Relaxed structures: Fm-3m Ir(110) on Im-3m Mo(110)

2 cells of Ir(110) on 3 of Mo(110), with [1-10] along [1-1-1]; the film is strained by +0.6% and +0.6% in the plane and −0.1% along its normal. The learned potential PET-MAD placed the film on the substrate, for up to three pairs of terminations. DFT then relaxed up to 6 Å on each side of the interface, with the rest of the substrate held and the rest of the film rigid, and the same atoms of each slab alone.

The interface (Ir18Mo18), relaxed in r2SCAN+rVV10:
36
Lattice="2.727 0 0 0 7.713 0 0 0 38.4" pbc="T T F"
Mo 0.908 1.288 7.359
Mo 2.726 3.859 7.359
Mo 1.817 6.43 7.359
Mo 0 0 9.479
Mo 1.818 2.571 9.479
Mo 0.909 5.142 9.479
Mo 0.909 1.286 11.705
Mo 0 3.857 11.705
Mo 1.818 6.428 11.705
Mo 1.813 2.583 13.917
Mo 0.908 5.141 13.926
Mo 0.002 7.701 13.917
Mo 0.908 1.287 16.071
Mo 0.021 3.866 16.173
Mo 1.797 6.42 16.168
Mo 2.612 0.033 18.265
Mo 1.931 2.539 18.272
Mo 0.908 5.147 18.48
Ir 0.789 3.234 20.413
Ir 1.026 7.079 20.412
Ir 2.271 1.3 21.697
Ir 2.271 5.158 21.693
Ir 0.92 3.233 23.061
Ir 0.894 7.08 23.061
Ir 2.27 1.3 24.406
Ir 2.271 5.157 24.414
Ir 0.907 3.229 25.787
Ir 0.907 7.085 25.787
Ir 2.271 1.3 27.104
Ir 2.271 5.157 27.104
Ir 0.908 3.228 28.479
Ir 0.908 7.085 28.479
Ir 2.274 1.3 29.879
Ir 2.274 5.157 29.879
Ir 0.911 3.228 31.063
Ir 0.911 7.084 31.063

The strained slab of Fm-3m Ir(110) alone (Ir18), relaxed in r2SCAN+rVV10:
18
Lattice="2.727 0 0 0 7.713 0 0 0 24" pbc="T T F"
Ir 0.905 3.233 6.727
Ir 0.905 7.089 6.727
Ir 2.268 1.305 7.916
Ir 2.268 5.161 7.916
Ir 0.905 3.233 9.306
Ir 0.905 7.089 9.306
Ir 2.268 1.305 10.653
Ir 2.268 5.161 10.653
Ir 0.905 3.233 12.007
Ir 0.905 7.089 12.007
Ir 2.269 1.304 13.324
Ir 2.269 5.161 13.324
Ir 0.906 3.233 14.699
Ir 0.906 7.089 14.699
Ir 2.272 1.304 16.098
Ir 2.272 5.161 16.098
Ir 0.909 3.232 17.283
Ir 0.909 7.088 17.283
